Relaxed structures: R-3m KYS2(0001) on F-43m GaAs(111)A

4 cells of KYS2(0001) on 4 of GaAs(111)A, with [11-20] along [10-1]; the film is strained by −0.8% and −0.8% in the plane and +0.6% along its normal. The learned potential PET-MAD placed the film on the substrate, for up to three pairs of terminations. DFT then relaxed up to 6 Å on each side of the interface, with the rest of the substrate held and the rest of the film rigid, and the same atoms of each slab alone.

The interface (28 As, 28 Ga, 12 K, 24 S and 12 Y atoms), relaxed in r2SCAN+rVV10:
104
Lattice="7.9899 0 0 3.9949 6.9194 0 0 0 60.48" pbc="T T F"
Ga 7.988 0.003 7.81
As 3.997 2.302 8.675
As 7.989 2.205 9.1
As 5.909 5.815 9.089
As 10.079 5.814 9.095
Ga 3.997 0.145 9.757
Ga 2.13 3.381 9.752
Ga 5.86 3.387 9.756
Ga 4.004 6.919 10.318
As 5.996 3.461 12.285
As 9.984 3.462 12.282
As 7.991 6.913 12.284
As 3.994 6.918 12.62
Ga 1.998 1.153 13.174
Ga 5.992 1.153 13.174
Ga 3.995 4.613 13.174
Ga 7.99 4.613 13.174
As 1.998 1.153 15.62
As 5.992 1.153 15.62
As 3.995 4.613 15.62
As 7.99 4.613 15.62
Ga 3.995 2.307 16.435
Ga 7.99 2.307 16.435
Ga 5.992 5.766 16.435
Ga 9.987 5.766 16.435
As 3.995 2.307 18.882
As 7.99 2.307 18.882
As 5.992 5.766 18.882
As 9.987 5.766 18.882
Ga 0 0 19.697
Ga 3.995 0 19.697
Ga 1.998 3.46 19.697
Ga 5.992 3.46 19.697
As 0 0 22.144
As 3.995 0 22.144
As 1.998 3.46 22.144
As 5.992 3.46 22.144
Ga 1.998 1.153 22.959
Ga 5.992 1.153 22.959
Ga 3.995 4.613 22.959
Ga 7.99 4.613 22.959
As 1.992 1.152 25.413
As 6.008 1.155 25.412
As 4.002 4.605 25.401
As 8 4.61 25.419
Ga 3.999 2.297 26.219
Ga 5.991 5.762 26.24
Ga 10.008 5.767 26.248
Ga 7.994 2.307 26.286
As 3.99 2.277 28.734
As 5.734 5.901 28.711
As 10.298 5.925 28.718
As 7.983 2.099 28.777
Ga 8.01 6.67 28.785
Ga 6.11 3.572 28.957
Ga 9.867 3.586 28.961
K 1.913 0.901 31.395
K 6.058 0.909 31.404
S 1.979 3.246 33.198
S 5.994 3.248 33.201
S 7.98 6.682 33.204
S 3.986 6.674 33.282
Y 3.986 2.101 34.696
Y 7.982 2.098 34.729
Y 5.988 5.517 34.71
Y 9.975 5.516 34.708
S 2 0.926 36.208
S 5.974 0.925 36.208
S 3.987 4.382 36.218
S 7.983 4.391 36.229
K 1.989 3.231 38.368
K 5.984 3.231 38.368
K 3.987 6.691 38.368
K 7.982 6.691 38.368
S 3.986 2.077 40.53
S 7.981 2.077 40.53
S 5.984 5.537 40.53
S 9.979 5.537 40.53
Y 1.99 0.925 42.028
Y 5.985 0.925 42.028
Y 3.987 4.385 42.028
Y 7.982 4.385 42.028
S 1.99 3.232 43.527
S 5.985 3.232 43.527
S 3.987 6.691 43.527
S 7.982 6.691 43.527
K 3.987 2.078 45.686
K 7.982 2.078 45.686
K 5.984 5.538 45.686
K 9.979 5.538 45.686
S 1.988 0.942 47.825
S 5.983 0.942 47.825
S 3.985 4.368 47.823
S 7.98 4.368 47.823
Y 1.988 3.249 49.348
Y 5.982 3.249 49.348
Y 3.985 6.67 49.306
Y 7.98 6.67 49.306
S 3.986 2.074 50.84
S 7.981 2.074 50.84
S 5.985 5.543 50.805
S 9.98 5.543 50.805
K 1.991 0.897 52.687
K 5.986 0.897 52.687

The strained slab of R-3m KYS2(0001) alone (12 K, 24 S and 12 Y atoms), relaxed in r2SCAN+rVV10:
48
Lattice="7.9899 0 0 3.9949 6.9194 0 0 0 34.56" pbc="T T F"
K 1.986 0.933 6.647
K 5.984 0.932 6.647
S 1.985 3.214 8.488
S 5.981 3.214 8.488
S 3.984 6.678 8.46
S 7.979 6.678 8.459
Y 3.984 2.084 9.988
Y 7.979 2.084 9.989
Y 5.982 5.499 9.953
Y 9.977 5.499 9.954
S 1.987 0.895 11.466
S 5.982 0.895 11.466
S 3.985 4.384 11.469
S 7.98 4.384 11.469
K 1.986 3.216 13.622
K 5.981 3.216 13.622
K 3.984 6.676 13.622
K 7.979 6.676 13.622
S 3.983 2.062 15.784
S 7.978 2.062 15.784
S 5.981 5.521 15.784
S 9.975 5.521 15.784
Y 1.987 0.91 17.282
Y 5.982 0.91 17.282
Y 3.984 4.37 17.282
Y 7.979 4.37 17.282
S 1.987 3.216 18.781
S 5.982 3.216 18.781
S 3.984 6.676 18.781
S 7.979 6.676 18.781
K 3.984 2.063 20.941
K 7.979 2.063 20.941
K 5.981 5.522 20.941
K 9.976 5.522 20.941
S 1.985 0.927 23.079
S 5.98 0.927 23.079
S 3.982 4.353 23.078
S 7.977 4.353 23.078
Y 1.984 3.233 24.602
Y 5.979 3.233 24.602
Y 3.982 6.654 24.56
Y 7.977 6.654 24.56
S 3.983 2.058 26.094
S 7.978 2.058 26.094
S 5.982 5.528 26.059
S 9.977 5.528 26.059
K 1.988 0.882 27.941
K 5.983 0.882 27.941

The interface (28 As, 28 Ga, 12 K, 24 S and 12 Y atoms), relaxed in r2SCAN+rVV10:
104
Lattice="7.9899 0 0 3.9949 6.9194 0 0 0 57.6" pbc="T T F"
As 4.051 2.331 6.573
As 7.944 2.33 6.575
As 5.997 5.704 6.57
Ga 0.418 0.232 7.671
Ga 3.59 0.231 7.668
Ga 2.004 2.982 7.668
Ga 5.997 3.459 7.65
As 5.994 3.458 10.104
As 9.989 3.481 10.078
As 8.008 6.909 10.081
As 11.969 6.908 10.081
Ga 1.998 1.155 10.906
Ga 5.993 1.17 10.902
Ga 4.011 4.605 10.903
Ga 7.975 4.605 10.902
As 1.998 1.153 13.36
As 5.992 1.153 13.36
As 3.995 4.613 13.36
As 7.99 4.613 13.36
Ga 3.995 2.307 14.175
Ga 7.99 2.307 14.175
Ga 5.992 5.766 14.175
Ga 9.987 5.766 14.175
As 3.995 2.307 16.621
As 7.99 2.307 16.621
As 5.992 5.766 16.621
As 9.987 5.766 16.621
Ga 0 0 17.437
Ga 3.995 0 17.437
Ga 1.998 3.46 17.437
Ga 5.992 3.46 17.437
As 0 0 19.883
As 3.995 0 19.883
As 1.998 3.46 19.883
As 5.992 3.46 19.883
Ga 1.998 1.153 20.699
Ga 5.992 1.153 20.699
Ga 3.995 4.613 20.699
Ga 7.99 4.613 20.699
As 1.998 1.153 23.145
As 5.992 1.153 23.145
As 3.995 4.613 23.145
As 7.99 4.613 23.145
Ga 5.986 5.769 23.918
Ga 3.986 2.307 23.966
Ga 7.996 2.304 23.981
Ga 9.997 5.766 24.045
As 8.214 2.388 26.44
As 5.993 5.742 26.394
As 3.802 2.324 26.467
Ga 6.032 3.297 26.465
As 10.073 5.45 26.519
Ga 8.176 6.877 26.52
Ga 7.884 0.066 27.188
Ga 1.807 2.276 28.723
As 5.346 6.692 29.256
K 4.872 3.267 29.559
K 8.766 5.356 29.61
S 0.795 0.637 31.431
S 4.806 0.743 31.609
S 2.842 4.145 31.657
S 6.826 4.127 31.666
Y 8.829 3.012 33.057
Y 6.833 6.445 33.056
Y 10.775 6.44 33.055
Y 4.823 2.995 33.171
S 2.793 1.813 34.587
S 6.863 1.811 34.577
S 4.819 5.341 34.588
S 8.811 5.291 34.571
K 0.826 0.681 36.736
K 4.821 0.681 36.736
K 2.823 4.14 36.736
K 6.818 4.14 36.736
S 4.82 2.986 38.898
S 8.815 2.986 38.898
S 6.817 6.446 38.898
S 10.812 6.446 38.898
Y 2.824 1.834 40.396
Y 6.819 1.834 40.396
Y 4.821 5.294 40.396
Y 8.816 5.294 40.396
S 0.826 0.681 41.895
S 4.821 0.681 41.895
S 2.823 4.141 41.895
S 6.818 4.141 41.895
K 4.821 2.987 44.054
K 8.816 2.987 44.054
K 6.818 6.447 44.054
K 10.813 6.447 44.054
S 2.822 1.817 46.191
S 6.817 1.817 46.191
S 4.819 5.311 46.193
S 8.814 5.311 46.193
Y 0.824 0.698 47.716
Y 4.819 0.698 47.716
Y 2.821 4.119 47.674
Y 6.816 4.119 47.674
S 4.821 2.992 49.172
S 8.816 2.992 49.172
S 6.817 6.443 49.208
S 10.812 6.443 49.208
K 4.822 5.266 51.055
K 8.817 5.266 51.055
